Relaxed structures from a DFT study of the aqueous equilibrium [NbO(C6H5O2)(OH)2(H2O)] ⇌ [NbO(C6H4O2)(OH)2(H2O)]⁻ + H⁺; ligand, in any protonation state: catecholate

They can include metastable forms and fragments. Learned potentials proposed many of the starting structures.

A dissolved species (6 C, 9 H, 1 Nb and 6 O atoms, singlet), relaxed in B3LYP-D4 in a continuum of water:
22
pbc="F F F"
Nb 0.391 1.944 0.729
O -0.56 0.984 -0.752
C -0.323 -0.328 -0.955
C -0.941 -1.134 -1.91
C -0.571 -2.486 -1.982
C 0.393 -3.012 -1.113
C 1.013 -2.2 -0.148
C 0.65 -0.856 -0.077
O 1.148 0.055 0.78
H -1.693 -0.712 -2.581
H -1.044 -3.134 -2.724
H 0.668 -4.067 -1.181
H 1.765 -2.601 0.535
O 1.679 2.843 -0.362
O 1.287 2.18 2.401
O -0.972 3.295 0.744
O -1.233 0.902 2.071
H 1.761 2.715 -1.321
H -1.937 3.224 0.81
H 1.65 1.544 3.036
H -2.118 0.851 1.674
H -1.012 -0.009 2.326

A dissolved species (6 C, 11 H, 1 Nb and 7 O atoms, singlet), relaxed in B3LYP-D4 in a continuum of water:
25
pbc="F F F"
Nb 0.721 0.629 -2.156
O 0.46 -2.508 0.272
C 0.254 -1.522 1.205
C -0.349 -1.83 2.423
C -0.58 -0.817 3.362
C -0.198 0.498 3.082
C 0.403 0.81 1.856
C 0.624 -0.193 0.901
O 1.177 0.056 -0.298
H -0.632 -2.866 2.627
H -1.053 -1.063 4.316
H -0.368 1.289 3.817
H 0.711 1.833 1.624
O 1.762 -0.413 -3.074
O -0.616 1.151 -3.5
O 1.718 2.296 -2.105
O -0.959 1.845 -0.913
O -0.852 -1.071 -1.921
H 1.149 -2.209 -0.348
H -0.569 0.719 -4.366
H 2.603 2.364 -2.495
H -1.062 1.682 0.04
H -1.857 1.848 -1.28
H -1.777 -0.787 -1.847
H -0.71 -1.739 -1.223

A dissolved species (6 C, 7 H, 1 Nb and 5 O atoms, singlet), relaxed in B3LYP-D4 in a continuum of water:
19
pbc="F F F"
Nb -1.225 -1.784 0.828
O -1.032 -0.582 -0.741
C -0.094 0.388 -0.756
C 0.148 1.295 -1.784
C 1.175 2.235 -1.607
C 1.933 2.256 -0.429
C 1.687 1.339 0.606
C 0.667 0.406 0.43
O 0.294 -0.545 1.315
H -0.452 1.267 -2.697
H 1.384 2.957 -2.4
H 2.729 2.995 -0.31
H 2.273 1.349 1.528
O -0.853 -2.523 2.535
O -1.035 -3.357 -0.228
O -3.061 -1.349 1.076
H -0.209 -2.326 3.233
H -0.798 -3.354 -1.17
H -3.531 -0.667 0.568

A dissolved species (6 C, 9 H, 1 Nb and 6 O atoms, singlet), relaxed in B3LYP-D4 in a continuum of water:
22
pbc="F F F"
Nb -1.176 1.062 1.841
O 0.602 -0.465 1.048
C 0.498 -0.718 -0.299
C 1.363 -1.523 -1.029
C 1.134 -1.687 -2.403
C 0.054 -1.046 -3.019
C -0.812 -0.234 -2.274
C -0.595 -0.066 -0.903
O -1.387 0.692 -0.119
H 2.201 -2.014 -0.528
H 1.806 -2.319 -2.989
H -0.121 -1.176 -4.089
H -1.659 0.272 -2.743
O 0.029 1.263 3.363
O -2.104 -0.546 2.433
O -2.408 2.249 2.14
O 0.313 2.562 0.956
H 1.346 -0.919 1.476
H 0.894 0.825 3.386
H -1.644 -1.397 2.357
H 0.489 2.538 0.001
H 1.177 2.645 1.392

A dissolved species (6 C, 11 H, 1 Nb and 7 O atoms, singlet), relaxed in B3LYP-D4 in a continuum of water:
25
pbc="F F F"
Nb 1.611 0.405 1.481
O 0.639 0.632 -0.166
C -0.354 0.411 -1.049
C -1.013 1.5 -1.638
C -2.047 1.298 -2.553
C -2.432 -0.007 -2.883
C -1.781 -1.098 -2.302
C -0.738 -0.91 -1.385
O -0.137 -2.001 -0.851
H -0.692 2.507 -1.36
H -2.55 2.156 -3.005
H -3.241 -0.18 -3.596
H -2.071 -2.122 -2.551
O 0.852 1.951 2.369
O 2.245 -0.266 3.192
O 3.26 1.19 0.911
O -0.491 -0.442 2.126
O 1.805 -1.491 0.842
H 0.084 2.001 2.957
H 2.39 -1.187 3.453
H 3.391 1.546 0.017
H -0.584 -0.62 3.076
H -0.719 -1.274 1.68
H 0.613 -1.778 -0.225
H 1.96 -2.221 1.459

A dissolved species (6 C, 11 H, 1 Nb and 7 O atoms, singlet), relaxed in B3LYP-D4 in a continuum of water:
25
pbc="F F F"
Nb 0.663 -0.968 0.644
O -1.071 0.062 0.961
C -1.438 1.031 0.1
C -2.588 1.814 0.183
C -2.806 2.78 -0.813
C -1.892 2.952 -1.861
C -0.733 2.163 -1.942
C -0.519 1.205 -0.951
O 0.527 0.366 -0.862
H -3.294 1.672 1.004
H -3.702 3.405 -0.767
H -2.079 3.709 -2.627
H -0.012 2.288 -2.753
O 0.168 -2.392 -0.596
O 1.907 0.114 1.674
O 2.647 -1.139 -0.635
O -0.175 -1.828 2.206
O 2.098 -2.669 1.489
H 0.467 -3.31 -0.518
H 2.763 -0.18 2.019
H 2.621 -1.854 -1.293
H 3.467 -1.274 -0.132
H -1.028 -1.455 2.474
H 2.428 -3.323 0.852
H 1.582 -3.171 2.143

A dissolved species (6 C, 7 H, 1 Nb and 5 O atoms, singlet), relaxed in B3LYP-D4 in a continuum of water:
19
pbc="F F F"
Nb 1.319 -1.65 1.646
O 1.604 -0.089 0.483
C 0.704 0.578 -0.281
C 1.049 1.66 -1.092
C 0.056 2.291 -1.853
C -1.269 1.846 -1.803
C -1.623 0.761 -0.989
C -0.631 0.142 -0.238
O -0.818 -0.926 0.604
H 2.088 1.996 -1.12
H 0.325 3.138 -2.489
H -2.038 2.343 -2.399
H -2.652 0.398 -0.935
O 0.92 -3.319 0.771
O 2.924 -1.922 2.238
O 0.329 -1.392 3.28
H -1.732 -1.252 0.632
H -0.618 -1.181 3.223
H 0.063 -3.42 0.323

A dissolved species with 12 outer waters (6 C, 33 H, 1 Nb and 18 O atoms, singlet), relaxed in B3LYP-D4 in a continuum of water:
58
pbc="F F F"
Nb 1.904 0.59 0.009
O 0.469 -0.042 -1.384
C 0.502 -1.334 -1.767
C -0.372 -1.926 -2.679
C -0.226 -3.291 -2.97
C 0.78 -4.048 -2.358
C 1.66 -3.454 -1.437
C 1.509 -2.1 -1.142
O 2.25 -1.412 -0.244
H -1.155 -1.325 -3.147
H -0.905 -3.764 -3.683
H 0.886 -5.11 -2.595
H 2.445 -4.034 -0.945
O 3.161 1.208 -1.251
O 2.924 0.616 1.579
O 0.847 2.198 0.066
O 0.24 -0.14 1.508
H 2.918 1.821 -2.01
H 0.334 2.48 -0.734
H 2.853 0.165 2.476
H -0.66 -0.091 1.071
H 0.366 -1.064 1.786
O 1.602 -2.648 2.142
H 2.038 -3.483 2.371
H 2.052 -2.322 1.329
O 2.538 -0.629 3.873
H 1.759 -0.095 4.142
H 2.159 -1.415 3.419
O -0.269 2.434 -2.395
H -1.218 2.705 -2.493
H -0.25 1.459 -2.307
O -1.943 0.097 0.038
H -2.327 -0.817 -0.04
H -1.287 0.162 -0.687
O 2.333 2.878 -3.145
H 2.489 2.573 -4.052
H 1.357 2.808 -3.009
O 0.296 1.102 3.967
H 0.145 0.658 3.1
H -0.493 0.91 4.497
O 0.161 3.481 2.414
H 0.204 2.752 3.069
H 0.429 3.052 1.568
O -2.849 3.269 -2.451
H -3.141 2.965 -1.549
H -3.436 2.815 -3.075
O -2.459 4.086 1.941
H -1.514 3.863 2.154
H -2.931 4.008 2.784
O -3.494 2.38 0.021
H -3.117 2.969 0.718
H -2.967 1.548 0.068
O -2.825 -2.455 -0.072
H -2.043 -2.952 0.278
H -2.895 -2.73 -0.999
O -0.66 -3.866 0.855
H 0.038 -3.389 1.354
H -0.215 -4.115 0.028

A dissolved species with 12 outer waters (6 C, 33 H, 1 Nb and 18 O atoms, singlet), relaxed in B3LYP-D4 in a continuum of water:
58
pbc="F F F"
Nb 0.084 0.176 0.145
O -0.316 -0.618 -1.683
C 0.126 -1.86 -1.975
C -0.139 -2.56 -3.15
C 0.403 -3.848 -3.3
C 1.189 -4.414 -2.29
C 1.454 -3.708 -1.105
C 0.92 -2.428 -0.955
O 1.094 -1.624 0.112
H -0.755 -2.107 -3.929
H 0.204 -4.41 -4.216
H 1.602 -5.417 -2.42
H 2.065 -4.14 -0.31
O 1.401 1.384 -0.475
O 0.554 0.202 1.988
O -1.424 1.379 0.063
O -1.566 -1.29 0.757
H 1.574 1.692 -1.421
H -2.332 1.101 0.348
H 0.88 -0.536 2.576
H -2.465 -0.913 0.867
H -1.355 -1.864 1.544
O 2.222 1.925 3.351
H 1.931 2.842 3.465
H 1.506 1.475 2.846
O -3.837 0.281 0.661
H -4.29 0.538 -0.186
H -4.377 0.637 1.382
O 2.419 0.113 5.434
H 2.345 0.862 4.795
H 1.762 0.301 6.121
O 3.463 -1.631 1.499
H 3.681 -0.674 1.413
H 2.658 -1.719 0.936
O -4.751 1.077 -1.762
H -4.001 1.683 -1.99
H -5.541 1.637 -1.758
O 3.785 1.149 1.105
H 3.416 1.514 1.936
H 3.04 1.244 0.475
O -0.793 -2.882 2.772
H -1.39 -2.96 3.532
H 0.045 -2.512 3.135
O 1.61 -1.714 3.534
H 1.891 -1.155 4.299
H 2.394 -1.766 2.933
O 1.762 2.142 -2.962
H 0.884 1.875 -3.349
H 1.801 3.107 -3.05
O -2.477 2.549 -2.217
H -2.491 3.534 -2.178
H -2.022 2.248 -1.396
O -2.527 5.315 -2.207
H -3.133 5.685 -1.545
H -1.662 5.69 -1.977
O -0.64 1.176 -3.762
H -1.318 1.764 -3.354
H -0.563 0.452 -3.1

A dissolved species with 12 outer waters (6 C, 33 H, 1 Nb and 18 O atoms, singlet), relaxed in B3LYP-D4 in a continuum of water:
58
pbc="F F F"
Nb -0.933 0.408 0.863
O 0.678 -1.138 0.016
C 0.597 -1.332 -1.331
C 1.429 -2.164 -2.074
C 1.233 -2.256 -3.46
C 0.222 -1.517 -4.083
C -0.613 -0.679 -3.331
C -0.428 -0.588 -1.949
O -1.188 0.18 -1.143
H 2.217 -2.731 -1.575
H 1.88 -2.908 -4.052
H 0.077 -1.591 -5.164
H -1.408 -0.098 -3.804
O 0.144 0.404 2.487
O -2.009 -1.099 1.398
O -2.041 1.76 1.033
O 0.752 1.72 0.154
H 1.158 -1.89 0.523
H 0.847 1.053 2.751
H -1.761 -1.852 2.008
H 0.813 1.924 -0.828
H 0.838 2.592 0.629
O -1.379 -3.155 3.004
H -1.077 -3.802 2.329
H -0.549 -2.8 3.394
O -3.059 1.798 -2.289
H -3.592 2.156 -1.564
H -2.421 1.18 -1.854
O 2.173 2.098 3.153
H 2.756 1.682 2.48
H 1.817 2.891 2.697
O 1.734 -3.061 1.317
H 1.029 -3.731 1.154
H 1.581 -2.744 2.238
O -1.724 4.309 1.881
H -1.929 3.397 1.55
H -2.154 4.91 1.255
O 1.039 2.314 -2.403
H 1.063 1.485 -2.906
H 0.226 2.783 -2.727
O 0.936 4.013 1.541
H 1.35 4.778 1.114
H -0.021 4.25 1.678
O -0.489 -4.611 0.787
H -0.586 -5.555 0.595
H -1.108 -4.134 0.176
O 0.971 -1.868 3.668
H 1.419 -1.68 4.506
H 0.691 -0.991 3.289
O -1.221 3.573 -3.248
H -1.945 2.999 -2.889
H -1.335 4.43 -2.81
O 3.283 0.753 0.943
H 2.42 0.998 0.544
H 3.945 1.216 0.408
O -2.246 -3.061 -0.616
H -1.89 -2.734 -1.456
H -2.209 -2.287 -0.009

A dissolved species with 12 outer waters (6 C, 33 H, 1 Nb and 18 O atoms, singlet), relaxed in B3LYP-D4 in a continuum of water:
58
pbc="F F F"
Nb -0.614 -0.165 -0.905
O 1.144 -1.49 -1.694
C 1.271 -1.488 -3.056
C 2.283 -2.117 -3.774
C 2.262 -2.035 -5.175
C 1.24 -1.34 -5.831
C 0.225 -0.707 -5.101
C 0.241 -0.778 -3.706
O -0.672 -0.191 -2.909
H 3.069 -2.661 -3.248
H 3.05 -2.524 -5.752
H 1.231 -1.286 -6.922
H -0.575 -0.155 -5.601
O 0.332 -0.419 0.786
O -1.739 -1.731 -0.622
O -1.79 1.118 -0.581
O 1.001 1.353 -1.19
H 2.026 -1.621 -1.164
H 0.225 -1.21 1.362
H -1.382 -2.625 -0.751
H 0.665 2.265 -0.988
H 1.853 1.24 -0.689
O -0.405 3.562 -0.508
H -1.125 2.897 -0.494
H -0.631 4.163 -1.234
O 1.59 1.195 2.481
H 1.071 0.634 1.842
H 0.984 1.948 2.684
O -0.067 -2.34 2.752
H -1.025 -2.126 2.635
H 0.267 -1.736 3.459
O 3.241 -1.701 -0.303
H 2.94 -2.25 0.465
H 3.335 -0.778 0.025
O 3.226 1.021 0.311
H 2.815 1.243 1.183
H 3.983 1.617 0.202
O 1.112 -0.589 4.527
H 1.323 0.114 3.862
H 0.512 -0.164 5.159
O -4.824 2.483 1.838
H -5.562 1.897 2.066
H -4.73 2.409 0.855
O -2.631 -1.527 2.086
H -2.436 -1.642 1.131
H -2.572 -0.553 2.216
O -0.387 3.056 3.019
H -1.137 2.458 2.773
H -0.49 3.21 3.97
O -2.342 1.31 2.174
H -3.241 1.717 2.179
H -2.108 1.281 1.22
O -4.259 2.282 -0.847
H -4.827 1.675 -1.344
H -3.379 1.836 -0.811
O 2.239 -3.379 1.597
H 1.393 -3.06 1.984
H 2.798 -3.596 2.358

A dissolved species with 12 outer waters (6 C, 35 H, 1 Nb and 19 O atoms, singlet), relaxed in B3LYP-D4 in a continuum of water:
61
pbc="F F F"
Nb 1.045 2.348 0.144
O -0.43 -0.93 1.866
C -0.321 -0.137 2.993
C -1.049 -0.456 4.139
C -0.98 0.361 5.272
C -0.174 1.503 5.252
C 0.554 1.831 4.105
C 0.492 1.019 2.96
O 1.19 1.333 1.857
H -1.672 -1.354 4.127
H -1.554 0.103 6.165
H -0.113 2.149 6.132
H 1.182 2.725 4.073
O 2.461 1.67 -0.645
O 0.052 3.066 -1.376
O 1.706 4.047 0.824
O -0.96 3.042 1.247
O -0.225 0.546 -0.353
H 0.404 -1.473 1.71
H 0.066 2.61 -2.262
H 2.639 4.291 0.727
H -1.269 2.58 2.042
H -1.738 3.114 0.634
H -1.146 0.674 -0.712
H -0.335 -0.032 0.447
O 2.728 1.1 -3.359
H 2.699 1.354 -2.41
H 2.864 0.128 -3.332
O -2.64 3.245 -0.859
H -1.726 3.311 -1.225
H -2.856 2.296 -0.997
O -1.657 -0.393 -3.605
H -1.004 -1.007 -3.187
H -2.019 -0.86 -4.373
O 0.099 1.831 -3.777
H -0.502 1.055 -3.779
H 1.016 1.467 -3.724
O 0.287 -1.603 -2.161
H 0.241 -0.862 -1.519
H 0.189 -2.421 -1.616
O -2.981 -1.431 0.679
H -2.138 -1.279 1.154
H -2.88 -2.336 0.297
O 1.684 -2.351 1.283
H 2.182 -2.752 2.011
H 2.34 -1.808 0.753
O -2.765 0.503 -1.236
H -2.565 0.112 -2.116
H -2.94 -0.247 -0.611
O 3.378 -0.925 -0.198
H 3.081 0.009 -0.289
H 3.331 -1.275 -1.115
O -2.535 -3.963 -0.339
H -1.55 -3.954 -0.393
H -2.835 -4.052 -1.256
O 2.895 -1.639 -2.858
H 1.92 -1.718 -2.688
H 3.145 -2.403 -3.398
O 0.211 -3.8 -0.503
H 0.701 -4.575 -0.819
H 0.775 -3.39 0.199

A dissolved species with 12 outer waters (6 C, 35 H, 1 Nb and 19 O atoms, singlet), relaxed in B3LYP-D4 in a continuum of water:
61
pbc="F F F"
Nb 1.262 -0.453 -0.891
O 0.696 -2.645 2.295
C 0.662 -1.421 2.916
C 0.048 -1.301 4.165
C -0.04 -0.052 4.794
C 0.497 1.08 4.174
C 1.098 0.97 2.917
C 1.172 -0.271 2.268
O 1.698 -0.382 1.039
H -0.355 -2.199 4.638
H -0.522 0.028 5.771
H 0.439 2.056 4.663
H 1.499 1.847 2.405
O 2.429 -1.72 -1.301
O 0.093 -0.509 -2.458
O 2.233 1.14 -1.437
O -0.412 0.975 -0.061
O -0.258 -2.002 -0.228
H 1.566 -2.801 1.824
H -0.219 -1.37 -2.839
H 3.121 0.962 -1.824
H -0.892 0.698 0.761
H -1.15 1.18 -0.684
H -1.217 -1.748 -0.289
H -0.103 -2.349 0.678
O -2.82 -1.148 -0.284
H -2.748 -0.695 0.592
H -3.531 -1.801 -0.194
O -2.144 0.261 1.928
H -2.554 1.125 2.201
H -1.808 -0.151 2.739
O 1.735 -4.007 -2.657
H 1.625 -4.706 -1.995
H 2.035 -3.218 -2.145
O -3.224 2.676 2.454
H -2.704 3.175 3.102
H -3.042 3.119 1.581
O -0.623 -2.904 -3.527
H 0.174 -3.406 -3.222
H -1.366 -3.287 -3.036
O -2.713 3.714 -0.009
H -1.738 3.867 -0.011
H -2.814 2.907 -0.56
O 2.966 -3.201 0.993
H 3.01 -4.143 0.768
H 2.862 -2.734 0.132
O 4.541 -0.089 -2.455
H 4.042 -0.853 -2.102
H 5.329 -0.028 -1.894
O 0.077 3.776 -0.008
H 0.044 2.822 0.207
H 0.339 3.759 -0.959
O 0.904 3.266 -2.621
H 1.446 2.534 -2.245
H 0.18 2.793 -3.085
O -1.056 1.541 -3.702
H -0.589 0.743 -3.327
H -1.181 1.363 -4.646
O -2.731 1.379 -1.543
H -2.33 1.393 -2.441
H -2.937 0.446 -1.325

A dissolved species (6 C, 8 H, 1 Nb and 6 O atoms, charge -1, singlet), relaxed in B3LYP-D4 in a continuum of water:
21
pbc="F F F"
Nb -0.609 2.042 0.731
O -1.419 0.3 -0.043
C -0.61 -0.519 -0.74
C -0.982 -1.748 -1.288
C -0.027 -2.501 -1.994
C 1.28 -2.027 -2.146
C 1.66 -0.791 -1.594
C 0.715 -0.039 -0.894
O 0.941 1.156 -0.319
H -2.006 -2.109 -1.163
H -0.313 -3.464 -2.426
H 2.017 -2.62 -2.695
H 2.679 -0.411 -1.706
O -2.127 2.075 1.993
O -1.161 3.277 -0.384
O 0.753 3.067 1.718
O 0.203 0.32 2.405
H -2.223 1.362 2.643
H 1.404 2.612 2.273
H 0.064 0.553 3.336
H -0.24 -0.536 2.292

A dissolved species (6 C, 6 H, 1 Nb and 5 O atoms, charge -1, singlet), relaxed in B3LYP-D4 in a continuum of water:
18
pbc="F F F"
Nb 1.417 1.699 1.111
O 0.539 1.231 -0.691
C -0.067 0.033 -0.82
C -0.671 -0.451 -1.98
C -1.263 -1.726 -1.959
C -1.248 -2.498 -0.793
C -0.641 -2.012 0.379
C -0.052 -0.748 0.36
O 0.564 -0.153 1.401
H -0.678 0.162 -2.886
H -1.739 -2.113 -2.864
H -1.711 -3.488 -0.787
H -0.624 -2.607 1.296
O 1.179 1.952 3.039
O 1.205 3.565 0.55
O 3.13 1.4 0.923
H 0.313 1.84 3.462
H 0.348 3.914 0.26

A dissolved species (6 C, 10 H, 1 Nb and 7 O atoms, charge -1, singlet), relaxed in B3LYP-D4 in a continuum of water:
24
pbc="F F F"
Nb 0.12 1.564 -1.836
O -1.538 0.518 1.389
C -0.423 -0.23 1.614
C -0.459 -1.195 2.626
C 0.66 -1.987 2.904
C 1.833 -1.818 2.161
C 1.879 -0.855 1.148
C 0.766 -0.049 0.861
O 0.834 0.892 -0.093
H -1.385 -1.315 3.195
H 0.61 -2.734 3.7
H 2.714 -2.432 2.368
H 2.787 -0.703 0.559
O -0.986 -0.712 -1.681
O 0.914 3.122 -1.881
O 1.388 0.458 -2.889
O -1.61 1.978 -0.812
O -1.03 1.632 -3.49
H 1.196 -0.476 -3.06
H -1.923 1.986 -3.367
H -1.478 1.098 0.573
H -1.732 2.919 -0.614
H -1.556 -0.844 -2.456
H -1.578 -0.818 -0.92

A dissolved species (6 C, 8 H, 1 Nb and 6 O atoms, charge -1, singlet), relaxed in B3LYP-D4 in a continuum of water:
21
pbc="F F F"
Nb 0.849 -1.457 -1.828
O 0.862 -0.706 0.598
C -0.016 0.332 0.801
C -0.228 0.953 2.026
C -1.154 2.004 2.109
C -1.85 2.413 0.967
C -1.63 1.782 -0.264
C -0.708 0.73 -0.365
O -0.454 0.092 -1.514
H 0.327 0.615 2.905
H -1.326 2.497 3.068
H -2.571 3.231 1.03
H -2.168 2.094 -1.162
O 2.355 -0.154 -1.891
O 0.611 -1.76 -3.536
O 2.241 -2.772 -1.195
O -0.515 -2.704 -1.067
H 1.349 -0.958 1.398
H 2.732 0.18 -1.063
H 1.889 -3.629 -0.914
H -0.595 -2.783 -0.105

A dissolved species (6 C, 8 H, 1 Nb and 6 O atoms, charge -1, singlet), relaxed in B3LYP-D4 in a continuum of water:
21
pbc="F F F"
Nb 1.966 0.86 -0.293
O 0.034 1.451 0.113
C -0.971 0.561 0.007
C -2.315 0.845 0.253
C -3.272 -0.174 0.111
C -2.881 -1.462 -0.268
C -1.529 -1.756 -0.513
C -0.568 -0.747 -0.38
O 0.745 -0.891 -0.588
H -2.606 1.856 0.551
H -4.326 0.046 0.301
H -3.631 -2.251 -0.376
H -1.216 -2.76 -0.81
O 1.741 0.016 1.933
O 3.449 -0.45 -0.37
O 1.967 1.383 -2.173
O 2.665 2.257 0.518
H 2.537 0.114 2.481
H 1.531 -0.932 1.953
H 2.376 2.218 -2.448
H 4.305 -0.183 -0.001

A dissolved species (6 C, 6 H, 1 Nb and 5 O atoms, charge -1, singlet), relaxed in B3LYP-D4 in a continuum of water:
18
pbc="F F F"
Nb -1.005 -0.967 -1.977
O -1.36 0.396 -0.481
C -0.466 0.516 0.52
C -0.575 1.382 1.608
C 0.447 1.393 2.574
C 1.555 0.55 2.446
C 1.668 -0.323 1.349
C 0.656 -0.337 0.389
O 0.631 -1.114 -0.712
H -1.445 2.037 1.697
H 0.37 2.068 3.43
H 2.345 0.567 3.202
H 2.531 -0.985 1.239
O -2.131 -2.254 -1.632
O -1.867 0.315 -3.188
O 0.191 -1.81 -3.283
H -2.621 0.022 -3.724
H 1.077 -1.456 -3.456

A dissolved species (6 C, 8 H, 1 Nb and 6 O atoms, charge -1, singlet), relaxed in B3LYP-D4 in a continuum of water:
21
pbc="F F F"
Nb 0.537 0.922 1.627
O 0.177 -0.943 0.853
C -0.198 -1.055 -0.433
C -0.472 -2.247 -1.105
C -0.862 -2.189 -2.453
C -0.973 -0.959 -3.113
C -0.697 0.242 -2.44
C -0.308 0.189 -1.101
O -0.004 1.243 -0.325
H -0.383 -3.202 -0.58
H -1.08 -3.117 -2.99
H -1.278 -0.93 -4.162
H -0.78 1.208 -2.945
O 2.474 0.727 1.346
O 0.877 2.867 1.801
O -1.287 1.315 2.254
O 0.836 0.07 3.391
H 0.061 -0.159 3.926
H 1.723 3.213 1.483
H -1.536 1.604 3.144
H 3.173 1.203 1.819

A dissolved species with 12 outer waters (6 C, 32 H, 1 Nb and 18 O atoms, charge -1, singlet), relaxed in B3LYP-D4 in a continuum of water:
57
pbc="F F F"
Nb -0.127 0.123 0.094
O -1.117 -1.458 -0.809
C -0.425 -2.231 -1.672
C -0.917 -3.373 -2.305
C -0.078 -4.079 -3.184
C 1.23 -3.645 -3.421
C 1.728 -2.495 -2.785
C 0.898 -1.793 -1.912
O 1.241 -0.677 -1.236
H -1.941 -3.702 -2.113
H -0.455 -4.975 -3.683
H 1.875 -4.202 -4.106
H 2.749 -2.148 -2.961
O -1.49 0.098 1.519
O -0.744 1.505 -0.817
O 1.372 1.024 1.003
O 0.709 -1.788 1.359
H -1.569 -0.688 2.104
H 2.037 0.494 1.506
H 1.523 -1.581 1.868
H 0.043 -2.152 1.979
O 3.076 -0.719 2.252
H 3.466 -0.548 3.122
H 3.834 -0.813 1.613
O 5.003 -0.842 0.369
H 5.192 -1.74 0.058
H 4.565 -0.386 -0.402
O -3.449 2.111 -1.199
H -2.496 1.876 -1.145
H -3.546 2.819 -0.519
O -4.167 0.169 0.745
H -4.098 0.762 -0.035
H -3.251 0.2 1.103
O -3.55 3.968 0.876
H -2.974 3.487 1.528
H -4.419 4.021 1.302
O 0.732 3.351 2.328
H 0.995 2.524 1.855
H 0.887 4.06 1.686
O -1.936 2.614 2.597
H -1.843 1.696 2.253
H -1.02 2.973 2.534
O 3.703 0.413 -1.654
H 3.53 1.334 -1.352
H 2.817 -0.017 -1.561
O -3.31 -2.523 0.426
H -2.522 -2.219 -0.089
H -3.823 -1.692 0.517
O 0.629 3.41 -2.203
H 0.203 4.266 -2.043
H 0.066 2.752 -1.727
O 2.82 2.827 -0.565
H 2.33 2.238 0.052
H 2.117 3.136 -1.182
O -1.678 -2.437 2.631
H -2.062 -2.722 3.473
H -2.362 -2.605 1.932

A dissolved species with 12 outer waters (6 C, 32 H, 1 Nb and 18 O atoms, charge -1, singlet), relaxed in B3LYP-D4 in a continuum of water:
57
pbc="F F F"
Nb -0.335 0.079 0.003
O -0.88 -1.547 -1.153
C 0.09 -2.314 -1.691
C -0.117 -3.475 -2.436
C 0.998 -4.167 -2.938
C 2.294 -3.701 -2.694
C 2.504 -2.532 -1.942
C 1.399 -1.844 -1.442
O 1.448 -0.713 -0.71
H -1.134 -3.829 -2.62
H 0.846 -5.078 -3.523
H 3.154 -4.248 -3.089
H 3.512 -2.159 -1.744
O -2.148 0.049 0.771
O -0.626 1.456 -1.096
O 0.758 0.994 1.315
O -0.107 -1.671 1.675
H -2.457 -0.768 1.211
H 1.51 0.587 1.814
H -0.204 -1.201 2.543
H -0.904 -2.24 1.622
O -2.583 1.456 -2.991
H -2.763 2.375 -3.238
H -1.836 1.506 -2.343
O -1.712 3.398 0.653
H -1.349 2.785 -0.024
H -2.662 3.431 0.466
O 1.804 3.481 0.854
H 1.735 3.507 -0.127
H 1.338 2.638 1.077
O 1.548 2.991 -1.918
H 0.736 2.476 -1.711
H 2.27 2.325 -1.828
O 4.166 2.16 1.112
H 3.387 2.776 1.065
H 4.935 2.703 1.339
O -4.235 0.355 -0.999
H -3.785 0.763 -1.772
H -3.525 0.337 -0.314
O -1.429 2.338 3.25
H -2.286 2.524 3.661
H -1.521 2.658 2.321
O -2.723 -2.66 1.449
H -3.125 -2.693 0.546
H -3.35 -3.09 2.048
O -0.476 -0.193 3.949
H -1.151 -0.558 4.541
H -0.835 0.68 3.66
O 3.026 0.08 2.502
H 3.061 0.218 3.46
H 3.563 0.812 2.114
O 3.468 1.019 -1.383
H 3.833 1.376 -0.546
H 2.786 0.365 -1.1
O -3.473 -2.38 -1.184
H -2.521 -2.131 -1.279
H -3.919 -1.504 -1.185
